Relaxed crystal structures

Ca3Rh2Bi3 (Cmcm), relaxed in r2SCAN+rVV10:
{"group": "Cmcm", "cell": {"a": 4.655, "b": 11.233, "c": 15.376}, "sites": [["Ca", "4c", 0, 0.1476, 0.25], ["Ca", "8f", 0, 0.4231, 0.1105], ["Rh", "8f", 0, 0.2926, 0.6037], ["Bi", "4c", 0, 0.8494, 0.25], ["Bi", "8f", 0, 0.1344, 0.0365]]}

BaCaBi (I4/mmm), relaxed in r2SCAN+rVV10:
{"group": "I4/mmm", "cell": {"a": 5.055, "c": 18.249}, "sites": [["Ba", "4e", 0, 0, 0.1731], ["Ca", "4c", 0, 0.5, 0], ["Bi", "4e", 0, 0, 0.3741]]}

BaCaBi (I4/mmm), relaxed in r2SCAN+rVV10:
{"group": "I4/mmm", "cell": {"a": 4.949, "c": 18.189}, "sites": [["Ca", "4e", 0, 0, 0.182], ["Ba", "4c", 0, 0.5, 0], ["Bi", "4e", 0, 0, 0.3562]]}

Ca3Bi4 (Cmcm), relaxed in r2SCAN+rVV10:
{"group": "Cmcm", "cell": {"a": 4.451, "b": 12.138, "c": 16.527}, "sites": [["Ca", "4c", 0, 0.0854, 0.25], ["Ca", "8f", 0, 0.3445, 0.0965], ["Bi", "4a", 0, 0, 0], ["Bi", "4c", 0, 0.8188, 0.25], ["Bi", "8f", 0, 0.3621, 0.6087]]}

Ca3Bi4 (I-43d), relaxed in r2SCAN+rVV10:
{"group": "I-43d", "cell": {"a": 9.629}, "sites": [["Ca", "12a", 0.375, 0, 0.25], ["Bi", "16c", 0.0888, 0.0888, 0.0888]]}

Ca5Al2Bi6 (Pbam), relaxed in r2SCAN+rVV10:
{"group": "Pbam", "cell": {"a": 7.496, "b": 23.339, "c": 4.534}, "sites": [["Ca", "2a", 0, 0, 0], ["Ca", "4g", 0.0426, 0.4109, 0], ["Ca", "4g", 0.2344, 0.2457, 0], ["Al", "4h", 0.1867, 0.1215, 0.5], ["Bi", "4g", 0.0298, 0.8638, 0], ["Bi", "4h", 0.0076, 0.6883, 0.5], ["Bi", "4h", 0.2038, 0.5034, 0.5]]}

Ca5In2Bi6 (Pbam), relaxed in r2SCAN+rVV10:
{"group": "Pbam", "cell": {"a": 7.559, "b": 23.38, "c": 4.638}, "sites": [["Ca", "2a", 0, 0, 0], ["Ca", "4g", 0.0333, 0.4105, 0], ["Ca", "4g", 0.2302, 0.2426, 0], ["In", "4h", 0.1762, 0.1189, 0.5], ["Bi", "4g", 0.0526, 0.8627, 0], ["Bi", "4h", 0.0019, 0.6896, 0.5], ["Bi", "4h", 0.2032, 0.4958, 0.5]]}

CaNdBi (I4/mmm), relaxed in r2SCAN+rVV10:
{"group": "I4/mmm", "cell": {"a": 4.702, "c": 17.489}, "sites": [["Ca", "4e", 0, 0, 0.1756], ["Nd", "4c", 0, 0.5, 0], ["Bi", "4e", 0, 0, 0.3602]]}

Ca5Ga2Bi6 (Pbam), relaxed in r2SCAN+rVV10:
{"group": "Pbam", "cell": {"a": 7.433, "b": 23.395, "c": 4.526}, "sites": [["Ca", "2a", 0, 0, 0], ["Ca", "4g", 0.033, 0.4116, 0], ["Ca", "4g", 0.2381, 0.2442, 0], ["Ga", "4h", 0.1884, 0.1221, 0.5], ["Bi", "4g", 0.0318, 0.8638, 0], ["Bi", "4h", -0.0014, 0.6879, 0.5], ["Bi", "4h", 0.2046, 0.5032, 0.5]]}
